Tetragonal Ba2Pb4TiO8 from first principles

Ba2Pb4TiO8 was derived from Sr6TiO8 (Fm-3m; itself a constructed crystal) by replacing 33.3% of the Sr by Ba in an ordered pattern, then replacing Sr by Pb.

How was it computed?
VASP relaxed the cell in r2SCAN, with PBE PAW potentials (O, Ti_sv, Ba_sv_GW, Pb_d), a 520 eV cutoff, Gaussian smearing of 0.02 eV. That geometry also served for the hybrid HSE06 (VASP). A copy was also relaxed with PBEsol (VASP).

Computing times, on virtual CPUs of a shared Intel Xeon server
Method | k-points | One run
r2SCAN (VASP) | 4×4×4 | 5.8 min on 2 CPUs
PBEsol (VASP) | 4×4×4 | 3.6 min on 2 CPUs
LAK (VASP) | 4×4×4 | 5.2 min on 4 CPUs
DD-r2SCANH (VASP) | 3×3×3 | 14 min on 16 CPUs
HSE06 (VASP) | 3×3×3 | 16 min on 16 CPUs
HSE06+BSE (VASP) | 4×4×4 | 36 min on 16 CPUs
One run is the wall time to compute the 15-atom cell from scratch, at fixed geometry with those k-points, plus any analysis of its bands, orbitals and charges, which differs between methods. One run of DD-r2SCANH (VASP) leaves out the run for its permittivity. The time of a method with +BSE in its name includes its semilocal bands and screening, but not the run whose gap it borrows.

A machine-learned potential finds that this structure, once disturbed, distorts and gains at least 94 meV per atom. Spin-orbit coupling is left out of the properties listed below, though the crystal holds Pb. Optical values are for the mean permittivity over polarisations, from direct transitions, broadened by 0.1 eV or more, and lack excitons, local fields and phonons. They have a k-mesh of their own (6×6×6), which can leave them a few per cent off. For HSE06 they come from the transitions of r2SCAN, all moved by the difference between the direct gaps, which can jump by a few tenths of an eV where that gap changes its k-point or its bands. The onset of absorption is not the band gap. In tests on known crystals, it was typically 23% too low in PBEsol and 8% too low in r2SCAN, but 9% too high with the hybrid HSE06.

Where are the atoms?
The crystal is tetragonal (I4/mmm). Its primitive cell in POSCAR format:
Ba2Pb4TiO8
1.0
0 5.1452 5.1452
5.2134 0 5.1452
5.2134 5.1452 0
O Ti Ba Pb
8 1 2 4
Direct
0.25 0.25 0.25
0.75 0.75 0.75
0.8006 0.1994 0.1994
0.1994 0.8006 0.8006
0.1956 0.8044 0.1956
0.8044 0.1956 0.8044
0.1956 0.1956 0.8044
0.8044 0.8044 0.1956
0 0 0
0.5 0 0
0 0.5 0.5
0.5 0 0.5
0 0.5 0
0.5 0.5 0
0 0 0.5

What does the calculation predict?
Property | r2SCAN | HSE06 | PBEsol
Band gap (eV) | 0.76 | 1.33 | 0.55
Formation energy (eV/atom) | −1.991 | n/a | −1.878
Volume per atom (Å³) | 18.40 | n/a | 17.98
Onset of strong absorption (10 per μm), in eV | 2.57 | 2.75 | 2.23

In r2SCAN the gap is direct; the valence edge is mainly O p and Pb s; the conduction edge is mainly Pb p, Ti d and O p.

What is known of its stability?
At 0 K, the machine-learned potential MACE-MPA-0 finds it unstable, with imaginary vibration at the zone centre (down to 215i cm⁻¹).